Relaxed structures from a DFT study of these cases:
- an O vacancy near the interface of amorphous Al2O3 on amorphous InGa3Zn2O8
- an O vacancy with added 2 H near the interface of amorphous Al2O3 on amorphous InGa3Zn2O8

They can include metastable forms and reference structures, such as a clean host or a free molecule. Learned potentials proposed many of the starting structures, and made any amorphous part.

A periodic cell (Al52Ga30H2In10O157Zn20, charge +4), relaxed in r2SCAN:
271
Lattice="11 0 0 0 11 0 0 0 25.3497" pbc="T T T"
O 7.87 9.427 0.218
Ga 8.346 3.925 0.255
O 0.279 9.933 0.291
In 2.511 3.926 0.482
O 5.561 7.206 0.607
Zn 7.553 0.37 0.739
Zn 3.604 0.702 0.703
Ga 9.583 9.126 0.933
Ga 5.537 5.259 0.981
Ga 3.457 7.371 0.991
O 5.82 3.237 1.229
O 3.683 5.495 1.18
O 8.944 5.488 1.157
O 1.531 7.754 1.198
In 10.988 6.222 1.284
O 8.966 2.85 1.644
O 3.005 2.31 1.703
Zn 10.91 2.889 1.726
O 3.298 10.121 1.737
O 0.369 1.012 1.788
Zn 1.447 9.723 1.901
O 8.973 10.585 2.148
O 6.258 0.395 2.21
O 9.854 7.826 2.332
O 0.788 4.474 2.352
Ga 6.029 2.139 2.649
Zn 8.284 6.443 2.746
O 6.008 5.553 2.808
O 3.954 7.838 2.78
O 7.236 8.039 3.05
Ga 10.278 0.411 3.16
Zn 8.665 3.743 3.283
Ga 5.626 7.316 3.385
Ga 3.876 9.887 3.448
Ga 2.818 2.029 3.479
In 7.277 10.043 3.468
O 0.361 9.854 3.592
O 4.634 2.589 3.89
Zn 4.759 4.623 3.912
O 0.903 6.726 3.889
O 7.259 2.518 3.982
Ga 10.689 8.104 3.962
Ga 1.25 4.821 4.101
O 2.906 0.366 4.163
O 10.002 1.877 4.3
O 8.716 5.307 4.322
Zn 2.76 7.15 4.251
O 5.422 9.775 4.431
O 1.751 2.953 4.626
O 3.09 5.243 4.708
O 2.939 8.898 5.03
O 8.614 10.729 4.951
Zn 1.598 10.334 5.062
Ga 8.305 1.582 5.218
O 5.207 7.227 5.206
Ga 5.463 2.497 5.583
O 5.87 4.302 5.66
O 10.088 8.088 5.679
Zn 10.727 2.897 5.852
O 0.508 4.71 5.857
Ga 4.585 8.836 5.97
O 6.652 1.224 6.177
In 7.8 5.035 6.202
Zn 4.784 5.881 6.448
O 8.762 2.931 6.526
In 2.439 3.898 6.545
Zn 10.733 6.354 6.543
In 9.106 9.632 6.685
O 0.665 10.385 6.701
O 4.018 2.418 6.778
O 4.501 10.418 7.019
O 7.106 9.195 7.262
Ga 6.276 10.82 7.334
Zn 1.807 0.69 7.492
O 0.951 2.442 7.465
O 9.15 5.896 7.514
O 1.26 7.079 7.512
O 6.329 5.998 7.691
Ga 0.887 8.815 7.71
O 3.636 5.093 7.806
O 4.219 7.997 7.789
O 8.915 0.299 8.068
Ga 4.466 1.899 8.486
In 8.01 2.174 8.453
O 10.156 9.001 8.523
O 6.12 1.101 8.741
Zn 2.82 6.72 8.662
Ga 3.875 9.721 8.707
In 6.198 7.819 8.766
O 3.142 0.72 8.892
Ga 5.454 4.815 8.944
O 2.066 9.416 8.943
O 7.126 3.95 9.111
Zn 8.851 4.97 9.114
Ga 0.325 2.605 9.219
O 9.629 3.183 9.605
O 4.508 3.282 9.699
O 5.451 9.614 9.706
Ga 9.555 7.87 9.801
Ga 9.592 10.841 9.769
O 1.501 3.888 9.862
O 0.163 0.865 9.971
O 4.963 6.268 10.028
O 7.786 7.529 10.09
Zn 1.84 10.964 10.255
O 10.002 6.187 10.458
Zn 6.32 0.147 10.567
O 8.236 0.887 10.613
O 2.124 6.814 10.637
Ga 3.029 3.306 10.758
O 9.789 9.336 11.063
In 0.734 5.3 11.253
O 2.938 9.796 11.294
O 2.454 1.71 11.478
Zn 8.152 6.259 11.481
In 9.043 2.59 11.707
Ga 4.352 6.252 11.729
Ga 2.241 8.246 11.8
O 3.295 4.676 12.018
O 5.257 0.849 12.054
O 8.071 4.442 12.13
O 10.977 3.342 12.245
Zn 3.567 0.146 12.476
O 6.14 6.459 12.575
Ga 1.093 1.583 12.751
Ga 9.956 8.774 12.802
O 3.637 7.529 12.891
O 0.724 8.188 12.949
O 10.263 1.119 13.228
Al 6.801 4.873 13.218
O 7.826 1.713 13.316
Ga 6.023 1.867 13.315
O 8.578 7.442 13.27
O 5.582 3.638 13.412
O 0.418 5.575 13.35
O 1.901 0.056 13.51
Ga 6.788 8.084 13.591
Zn 3.649 3.902 13.73
O 6.857 9.947 13.829
H 10.189 1.842 13.953
O 1.748 2.806 13.99
Al 0.343 3.949 14.02
Ga 8.665 0.25 14.055
Al 0.778 7 14.28
O 9.679 9.761 14.316
Al 3.806 7.562 14.711
O 7.357 5.515 14.774
O 4.227 5.72 14.94
O 10.187 2.941 14.972
O 5.473 1.347 15.09
O 5.779 7.615 15.103
O 3.438 9.345 15.109
Al 8.763 6.647 15.159
O 2.191 6.911 15.235
Al 2.021 10.51 15.161
O 10.425 7.333 15.303
Al 6.363 10.807 15.338
O 3.44 3.478 15.665
O 1.117 4.429 15.711
Al 5.804 5.798 15.746
O 7.999 0.33 15.861
Al 1.837 2.705 15.853
Al 2.703 5.288 15.896
O 8.276 8.179 16.015
Al 10.002 8.966 15.982
O 0.667 9.724 16.047
O 2.227 1.016 16.09
Al 4.86 2.629 16.238
O 9.299 5.298 16.402
Al 9.574 3.51 16.463
O 5.737 4.131 16.547
O 5.768 9.754 16.547
Al 6.669 8.195 16.803
Al 4.105 9.326 16.795
O 7.969 2.891 16.928
H 10.094 5.648 16.887
O 4.196 7.62 17.088
O 6.763 6.29 17.233
Al 7.965 1.165 17.459
Al 7.158 4.401 17.491
O 2.903 10.191 17.608
O 4.349 1.885 17.707
O 2.755 5.381 17.653
O 1.561 2.702 17.772
Al 1.173 9.627 17.79
Al 2.728 0.987 17.976
O 10.164 3.407 18.14
O 10.277 9.096 18.097
Al 3.014 7.043 18.247
O 1.488 7.932 18.211
O 6.583 0.587 18.337
O 9.479 0.819 18.322
Al 1.467 4.427 18.426
O 0.151 5.63 18.424
O 7.011 8.504 18.507
O 0.983 0.283 18.568
Al 10.987 1.869 18.607
Al 7.39 6.81 18.994
Al 10.871 7.383 18.956
O 7.726 4.743 19.083
O 9.142 6.78 19.087
Al 9.573 4.967 19.158
Al 5.199 1.495 19.269
Al 9.577 10.29 19.313
Al 6.463 9.97 19.544
O 4.753 9.324 19.561
O 3.425 0.884 19.719
O 3.563 6.808 19.876
O 6.053 2.903 20.133
O 6.062 6.381 20.091
O 1.974 4.343 20.154
O 8.111 10.23 20.213
O 0.568 1.975 20.269
Al 1.121 0.194 20.479
O 2.134 9.711 20.534
O 5.785 0.435 20.647
Al 5.015 7.825 20.63
Al 6.148 4.667 20.661
O 0.349 7.379 20.654
Al 3.833 10.363 20.73
O 10.564 10.37 20.739
O 9.977 4.629 20.794
Al 3.059 5.546 20.974
Al 1.407 3.068 21.318
O 6.435 8.732 21.316
O 4.447 4.564 21.444
Al 6.681 1.778 21.518
Al 1.819 8.185 21.56
Al 0.213 5.817 21.697
O 3.727 8.386 21.854
Al 7.762 9.67 21.878
O 8.347 2.389 21.978
O 7.273 4.902 22.062
O 1.962 6.344 22.077
Al 8.934 4.221 22.214
O 1.124 0.434 22.257
O 2.781 2.45 22.272
O 0.63 4.073 22.497
O 4.002 10.96 22.501
Al 10.73 10.232 22.593
Al 4.214 3.36 22.724
O 9.211 9.096 22.704
O 7.21 0.176 22.825
O 9.854 6.057 22.803
O 5.713 2.447 22.861
O 0.902 8.866 23.03
Al 2.577 0.835 23.075
O 5.107 6.505 23.178
Al 8.573 1.447 23.497
Al 6.641 5.828 23.459
Al 4.29 7.991 23.472
Al 5.473 10.884 23.533
Al 9.329 7.518 23.57
O 10.057 0.527 23.87
O 9.343 3.746 23.963
O 7.647 7.177 24.021
Al 0.104 3.996 24.145
O 5.522 9.191 24.052
O 4.113 3.512 24.466
O 2.97 8.066 24.626
O 2.159 0.571 24.722
Al 5.769 2.63 24.808
O 6.679 4.635 24.825
Al 1.133 8.425 24.793
O 5.189 0.896 24.938
O 7.59 1.966 24.889
O 10.346 7.742 25.002
O 0.58 2.623 25.13
O 0.969 5.21 25.052
Al 6.661 8.261 25.061
Al 0.459 0.782 25.268

A periodic cell (Al52Ga30H2In10O157Zn20, charge +4), relaxed in r2SCAN:
271
Lattice="11 0 0 0 11 0 0 0 25.3497" pbc="T T T"
Ga 8.35 3.925 0.239
O 7.893 9.437 0.207
O 0.301 9.936 0.277
In 2.524 3.93 0.466
O 5.55 7.194 0.521
Zn 7.595 0.388 0.725
Zn 3.644 0.7 0.707
Ga 9.605 9.131 0.921
Ga 5.551 5.263 0.96
Ga 3.473 7.37 0.978
O 8.956 5.488 1.125
O 5.866 3.258 1.214
O 3.697 5.492 1.175
O 1.552 7.757 1.185
In 0.005 6.224 1.272
O 8.989 2.846 1.62
O 3.048 2.319 1.677
Zn 10.927 2.889 1.726
O 3.329 10.1 1.703
O 0.401 1.015 1.793
Zn 1.473 9.73 1.888
O 9.006 10.597 2.125
O 6.286 0.408 2.182
O 0.813 4.478 2.319
O 9.87 7.826 2.31
Ga 6.059 2.148 2.631
Zn 8.297 6.443 2.717
O 6.033 5.571 2.779
O 3.984 7.831 2.76
O 7.248 8.052 2.969
Ga 10.302 0.407 3.165
Zn 8.694 3.734 3.261
Ga 2.847 2.036 3.45
Ga 5.656 7.328 3.38
Ga 3.903 9.88 3.416
In 7.309 10.048 3.433
O 0.392 9.854 3.578
O 0.939 6.733 3.84
O 4.659 2.6 3.861
Zn 4.782 4.631 3.877
Ga 10.716 8.103 3.933
O 7.286 2.524 3.962
O 2.938 0.367 4.114
Ga 1.281 4.834 4.064
Zn 2.784 7.161 4.241
O 10.009 1.893 4.277
O 8.738 5.306 4.284
O 5.458 9.764 4.382
O 1.776 2.971 4.574
O 3.121 5.257 4.687
O 8.653 10.731 4.912
O 2.985 8.907 5.004
Zn 1.649 10.351 5.047
Ga 8.316 1.578 5.21
O 5.264 7.231 5.198
Ga 5.481 2.501 5.557
O 5.892 4.308 5.623
O 10.063 8.05 5.62
Zn 10.724 2.926 5.804
O 0.521 4.722 5.808
Ga 4.645 8.855 5.938
O 6.657 1.21 6.123
In 7.813 5.03 6.156
Zn 4.807 5.875 6.423
O 8.757 2.923 6.528
In 2.455 3.902 6.5
Zn 10.732 6.352 6.514
In 9.094 9.598 6.64
O 0.653 10.345 6.643
O 4.035 2.446 6.741
O 4.528 10.44 6.974
O 7.067 9.182 7.175
Ga 6.307 10.84 7.326
O 0.957 2.458 7.365
O 1.303 7.048 7.448
Zn 1.681 0.655 7.546
O 9.155 5.859 7.471
O 6.329 5.976 7.698
O 4.227 8.012 7.745
Ga 0.903 8.78 7.66
O 3.651 5.089 7.779
O 8.811 0.263 8.039
Ga 4.426 1.908 8.448
O 10.165 8.922 8.386
In 7.993 2.208 8.473
Zn 2.851 6.73 8.622
Ga 3.87 9.755 8.635
O 6.093 1.14 8.698
In 6.171 7.844 8.707
O 3.112 0.718 8.862
Ga 5.422 4.811 8.945
O 2.077 9.396 8.898
Ga 0.326 2.616 9.103
Zn 8.763 5.043 9.116
O 7.106 3.967 9.201
O 9.675 3.251 9.578
O 0.2 0.834 9.676
O 4.476 3.266 9.696
Ga 9.545 7.928 9.742
O 5.422 9.66 9.674
Ga 9.552 10.937 9.742
O 1.558 3.807 9.794
O 4.894 6.284 10.003
O 7.769 7.603 9.981
Zn 1.815 10.93 10.237
O 9.944 6.238 10.39
Zn 6.288 0.212 10.538
O 8.198 1.027 10.521
O 1.998 6.801 10.606
Ga 3.023 3.226 10.801
O 9.841 9.443 10.924
In 0.665 5.263 11.002
O 2.787 9.738 11.352
O 2.436 1.624 11.503
Zn 8.043 6.439 11.463
In 9.124 2.668 11.66
Ga 4.388 6.213 11.73
Ga 2.092 8.174 11.843
O 5.256 0.939 12.045
O 3.311 4.632 12.034
O 10.98 3.703 12.243
O 8.233 4.609 12.17
Zn 3.648 0.029 12.46
O 6.116 6.42 12.601
O 10.344 1.116 12.68
Ga 9.817 9.031 12.719
Ga 1.145 1.347 12.811
O 3.569 7.477 12.832
O 0.489 8.043 12.942
O 8.471 7.742 12.984
Al 6.917 4.911 13.247
H 9.866 5.503 13.213
Ga 6.128 1.867 13.324
O 7.938 1.886 13.332
O 5.704 3.668 13.437
Ga 6.767 8.148 13.632
O 1.979 10.903 13.597
Zn 3.799 3.954 13.73
O 6.528 9.934 13.767
O 10.566 5.499 13.891
O 1.575 2.648 14.023
Al 0.186 3.769 14.068
Ga 9.236 0.93 14.247
O 9.664 10.048 14.249
Al 0.434 6.999 14.391
Al 3.682 7.479 14.616
O 7.412 5.573 14.819
O 4.165 5.712 14.982
O 2.013 6.732 15.031
O 5.588 1.392 15.106
O 10.076 2.612 15.083
O 5.715 7.581 15.12
O 3.288 9.152 15.187
Al 1.984 10.43 15.265
Al 6.483 10.811 15.275
O 10.223 7.451 15.537
O 3.426 3.416 15.584
O 1.035 4.298 15.689
Al 5.791 5.812 15.736
Al 1.835 2.615 15.839
Al 2.601 5.213 15.845
Al 8.596 6.62 15.778
Al 9.818 9.174 15.838
O 8.118 0.353 15.872
O 8.111 8.373 16.013
O 2.268 0.957 16.129
O 0.531 9.787 16.12
Al 4.869 2.614 16.241
O 5.7 9.843 16.499
Al 9.533 3.381 16.552
O 5.686 4.177 16.595
O 9.382 5.172 16.574
Al 6.493 8.266 16.829
Al 4.08 9.292 16.785
O 7.901 2.836 16.998
H 10.234 5.454 17.063
O 6.982 6.288 17.151
O 4.373 7.623 17.233
Al 7.958 1.094 17.512
Al 7.109 4.328 17.566
O 2.753 5.373 17.596
O 2.861 10.127 17.608
O 4.353 1.879 17.721
O 1.563 2.685 17.774
Al 1.117 9.582 17.858
Al 2.741 0.934 18.001
O 10.124 3.325 18.213
O 1.53 7.862 18.159
Al 3.076 7.013 18.268
O 10.354 9.069 18.333
O 6.573 0.522 18.368
O 9.482 0.773 18.37
Al 1.522 4.395 18.449
O 0.169 5.561 18.411
O 6.982 8.504 18.511
O 1 0.276 18.605
Al 10.999 1.829 18.65
O 9.164 6.734 19.026
Al 7.419 6.839 18.994
Al 10.898 7.355 18.95
O 7.707 4.718 19.13
Al 9.573 4.917 19.163
Al 5.2 1.451 19.291
Al 9.593 10.276 19.408
O 4.762 9.298 19.614
Al 6.459 9.955 19.594
O 3.449 0.818 19.732
O 3.577 6.784 19.91
O 6.075 6.373 20.05
O 6.061 2.888 20.113
O 2.019 4.332 20.167
O 0.6 1.973 20.299
O 8.11 10.187 20.251
Al 1.125 0.193 20.519
O 2.079 9.671 20.511
Al 6.186 4.658 20.634
O 5.833 0.435 20.68
O 0.363 7.329 20.65
Al 5.041 7.791 20.687
O 9.99 4.629 20.802
Al 3.79 10.272 20.774
O 10.543 10.449 20.835
Al 3.087 5.534 21.016
Al 1.441 3.063 21.336
O 4.484 4.548 21.439
O 6.456 8.706 21.355
Al 6.714 1.78 21.508
Al 1.802 8.165 21.568
Al 0.229 5.798 21.711
O 3.708 8.447 21.85
Al 7.776 9.66 21.922
O 8.37 2.397 21.965
O 7.29 4.912 22.047
O 1.98 6.339 22.102
Al 8.944 4.227 22.217
O 1.176 0.418 22.292
O 2.813 2.448 22.282
O 0.656 4.073 22.499
O 4.023 10.961 22.508
Al 10.746 10.246 22.643
Al 4.251 3.349 22.715
O 9.232 9.093 22.737
O 7.251 0.18 22.85
O 9.865 6.043 22.815
O 5.745 2.438 22.854
O 5.138 6.583 23.011
O 0.905 8.853 23.034
Al 2.618 0.843 23.102
Al 6.636 5.856 23.423
Al 8.604 1.474 23.495
Al 4.307 8.034 23.462
Al 5.505 10.914 23.524
Al 9.344 7.509 23.579
O 10.082 0.548 23.889
O 9.362 3.723 23.952
O 7.653 7.186 24.01
Al 0.118 3.997 24.145
O 5.542 9.219 24.052
O 4.143 3.536 24.451
O 2.987 8.059 24.61
O 2.189 0.58 24.742
Al 5.793 2.647 24.798
O 6.678 4.653 24.783
Al 1.152 8.418 24.79
O 5.207 0.92 24.929
O 7.608 1.989 24.88
O 0.986 5.222 25.032
O 10.365 7.738 25.003
O 0.61 2.632 25.129
Al 6.681 8.278 25.052
Al 0.489 0.791 25.279

A periodic cell (Al52Ga30H2In10O157Zn20, charge +4), relaxed in r2SCAN:
271
Lattice="11 0 0 0 11 0 0 0 25.3497" pbc="T T T"
O 7.873 9.43 0.209
Ga 8.269 3.996 0.342
O 5.444 7.137 0.346
O 0.279 9.941 0.296
In 2.468 3.898 0.508
Zn 7.614 0.378 0.674
Zn 3.671 0.679 0.729
Ga 5.489 5.234 0.93
Ga 3.405 7.328 0.977
Ga 9.577 9.11 0.968
O 5.926 3.253 1.202
O 3.645 5.461 1.198
O 8.917 5.543 1.16
O 1.51 7.755 1.209
In 10.984 6.217 1.335
O 3.072 2.298 1.681
O 8.923 2.902 1.689
O 3.295 10.088 1.698
O 0.386 1.024 1.814
Zn 10.85 2.878 1.796
Zn 1.446 9.713 1.921
O 6.268 0.381 2.104
O 8.996 10.599 2.103
O 0.805 4.449 2.321
O 9.84 7.814 2.373
Ga 6.051 2.105 2.608
O 6.02 5.566 2.72
O 3.979 7.82 2.703
Zn 8.287 6.42 2.849
O 7.197 8.053 2.83
Ga 10.292 0.357 3.182
Ga 5.639 7.314 3.334
Zn 8.607 3.731 3.387
Ga 3.865 9.873 3.41
In 7.278 10.036 3.383
Ga 2.845 2.01 3.451
O 0.368 9.811 3.602
O 4.662 2.557 3.84
Zn 4.809 4.585 3.841
O 0.95 6.704 3.788
O 7.255 2.417 3.974
Ga 10.718 8.05 3.995
O 2.874 0.342 4.11
Ga 1.286 4.825 4.077
Zn 2.803 7.134 4.197
O 9.997 1.853 4.253
O 5.438 9.784 4.344
O 8.645 5.284 4.432
O 1.761 2.956 4.548
O 3.137 5.233 4.628
O 2.967 8.891 4.949
O 8.651 10.66 4.863
O 5.229 7.241 5.123
Zn 1.627 10.325 5.096
Ga 8.332 1.505 5.221
Ga 5.529 2.474 5.534
O 5.918 4.279 5.572
O 10.037 7.898 5.665
Zn 10.703 2.901 5.776
O 0.513 4.696 5.814
Ga 4.633 8.857 5.901
O 6.689 1.189 6.166
Zn 4.758 5.825 6.268
In 7.782 4.947 6.44
O 8.804 2.848 6.507
In 2.433 3.758 6.479
In 9.052 9.494 6.591
O 0.52 10.204 6.61
O 4.077 2.388 6.702
Zn 10.63 6.192 6.699
O 4.526 10.449 6.932
O 7.004 9.111 7.093
O 0.926 2.347 7.298
Ga 6.313 10.79 7.32
Zn 1.501 0.491 7.648
O 3.625 5.013 7.636
O 6.219 6.04 7.591
O 1.21 6.937 7.609
O 4.13 8.031 7.631
Ga 0.79 8.673 7.695
O 9.125 5.762 7.808
O 8.737 0.156 7.96
Ga 4.431 1.828 8.408
In 7.975 2.103 8.431
O 10.032 8.822 8.401
Zn 2.902 6.673 8.541
In 6.075 7.822 8.631
Ga 3.799 9.753 8.562
O 6.076 1.036 8.735
O 6.987 3.909 8.674
O 3.081 0.688 8.839
Ga 5.298 4.777 8.772
O 1.989 9.444 8.815
Ga 0.234 2.564 9.007
O 0.164 0.735 9.515
O 9.589 3.102 9.545
O 4.446 3.228 9.628
Zn 8.553 4.923 9.579
O 5.327 9.563 9.634
Ga 9.538 10.749 9.631
O 1.489 3.736 9.684
Ga 9.435 7.713 9.725
O 4.629 6.253 9.791
O 7.629 7.512 9.982
Zn 1.771 10.94 10.247
Zn 6.322 0.048 10.511
O 8.225 0.814 10.505
O 9.925 6.185 10.563
Ga 2.965 3.17 10.683
O 2.075 6.736 10.708
O 9.845 9.294 10.846
In 0.674 5.215 10.929
O 2.634 9.707 11.353
O 2.489 1.574 11.46
Ga 4.011 6.119 11.534
In 9.133 2.475 11.648
O 7.929 4.201 11.552
Zn 7.142 7.046 11.732
Ga 2.01 8.148 11.917
O 3.084 4.516 11.981
O 5.454 0.388 12.201
O 10.947 3.709 12.194
O 5.748 5.876 12.236
Zn 3.692 10.863 12.42
Ga 9.824 8.992 12.63
O 10.492 1.073 12.667
Al 6.627 4.415 12.669
Ga 1.266 1.385 12.83
O 3.542 7.48 12.796
O 0.46 8.057 13.031
O 8.193 8.06 12.99
O 5.522 3.132 13.114
H 10.095 5.725 13.185
Ga 6.254 1.376 13.527
O 8.039 1.859 13.451
Zn 3.718 3.541 13.574
O 2.118 10.981 13.636
Al 0.307 3.839 13.926
O 10.721 5.592 13.914
O 1.804 2.801 13.962
O 9.653 9.994 14.118
O 7.201 5.214 14.248
Ga 9.437 0.968 14.293
Ga 7.309 8.862 14.386
Al 3.759 7.495 14.547
O 6.865 10.61 14.529
H 8.055 4.966 14.634
Al 0.458 7.118 14.566
O 10.33 2.696 14.917
O 4.274 5.819 15.025
O 5.881 7.713 15.021
O 2.067 6.737 15.067
O 3.337 9.139 15.213
O 5.422 1.537 15.279
Al 2.126 10.504 15.291
Al 5.973 5.842 15.466
O 3.453 3.574 15.679
O 0.967 4.291 15.815
O 10.341 7.7 15.767
Al 1.91 2.68 15.867
Al 2.731 5.276 15.88
Al 9.933 9.573 15.857
Al 6.248 0.199 16.083
O 9.331 0.313 16.105
O 2.391 1.043 16.129
O 8.137 8.611 16.139
O 0.704 9.883 16.134
O 9.094 5.206 16.307
Al 4.919 2.827 16.362
Al 10.085 3.718 16.362
O 5.999 4.214 16.456
Al 8.949 6.983 16.627
O 8.485 2.888 16.771
O 5.569 9.777 16.756
O 7.035 6.438 16.937
Al 6.356 8.195 16.909
Al 3.977 9.2 16.867
Al 7.607 4.357 17.143
O 4.404 7.574 17.299
Al 8.517 1.257 17.355
O 6.899 0.808 17.564
O 2.754 5.381 17.648
O 2.914 10.23 17.66
O 4.405 2.006 17.828
O 1.716 2.68 17.836
Al 1.187 9.694 17.895
Al 2.782 1.032 18.036
O 10.495 3.551 18.156
O 1.642 7.97 18.209
Al 3.116 6.982 18.348
O 10.459 9.224 18.411
Al 1.47 4.416 18.467
O 9.183 6.887 18.471
O 0.313 5.753 18.637
O 6.894 8.343 18.591
O 1.057 0.364 18.661
O 9.562 1.002 18.726
Al 0.114 1.93 18.715
O 7.879 4.811 18.821
Al 7.35 6.641 18.892
Al -0.001 7.503 18.943
Al 9.694 5.029 19.004
Al 5.108 1.609 19.407
Al 9.618 10.375 19.491
O 3.479 0.832 19.811
O 4.713 9.189 19.75
Al 6.436 9.666 19.769
O 3.592 6.741 20.003
O 6.093 6.266 20.077
O 6.047 2.938 20.219
O 2.017 4.294 20.201
O 8.14 9.98 20.22
O 6.111 0.466 20.287
O 0.607 2.009 20.389
O 1.978 9.678 20.504
Al 1.081 0.236 20.579
O 9.847 4.851 20.722
O 0.186 7.482 20.705
Al 6.048 4.632 20.778
Al 3.683 10.185 20.786
Al 5.024 7.654 20.907
O 10.488 10.548 20.958
Al 2.993 5.517 21.058
Al 1.425 3.1 21.406
O 6.447 8.701 21.415
Al 6.805 1.705 21.526
O 4.391 4.56 21.561
Al 1.696 8.212 21.616
Al 0.099 5.889 21.663
O 3.576 8.5 21.929
Al 7.804 9.666 21.948
O 8.419 2.464 21.98
O 7.239 4.929 22.096
O 1.842 6.363 22.062
Al 8.927 4.324 22.191
O 1.21 0.395 22.347
O 4.068 0.02 22.427
O 2.756 2.487 22.396
O 0.476 4.092 22.463
O 7.122 0.173 22.692
Al 10.724 10.302 22.731
O 5.745 2.425 22.837
Al 4.238 3.317 22.785
O 5.155 6.733 22.766
O 9.216 9.139 22.838
O 9.784 6.043 22.865
Al 2.648 0.837 23.131
O 0.847 8.874 23.093
Al 6.578 5.921 23.423
Al 4.253 8.074 23.508
Al 5.504 10.925 23.5
Al 8.843 1.855 23.612
Al 9.3 7.534 23.637
O 10.119 0.653 23.947
O 9.335 3.682 23.994
O 7.597 7.229 24.011
O 5.484 9.249 24.088
Al 0.102 4.042 24.166
O 4.168 3.557 24.505
O 2.921 8.005 24.619
O 2.207 0.583 24.769
Al 5.811 2.627 24.791
O 6.648 4.697 24.767
Al 1.099 8.413 24.831
O 5.184 0.926 24.9
O 7.607 1.99 24.874
O 0.967 5.261 25.042
O 10.324 7.73 25.054
Al 6.633 8.301 25.08
O 0.614 2.669 25.151
Al 0.515 0.807 25.325
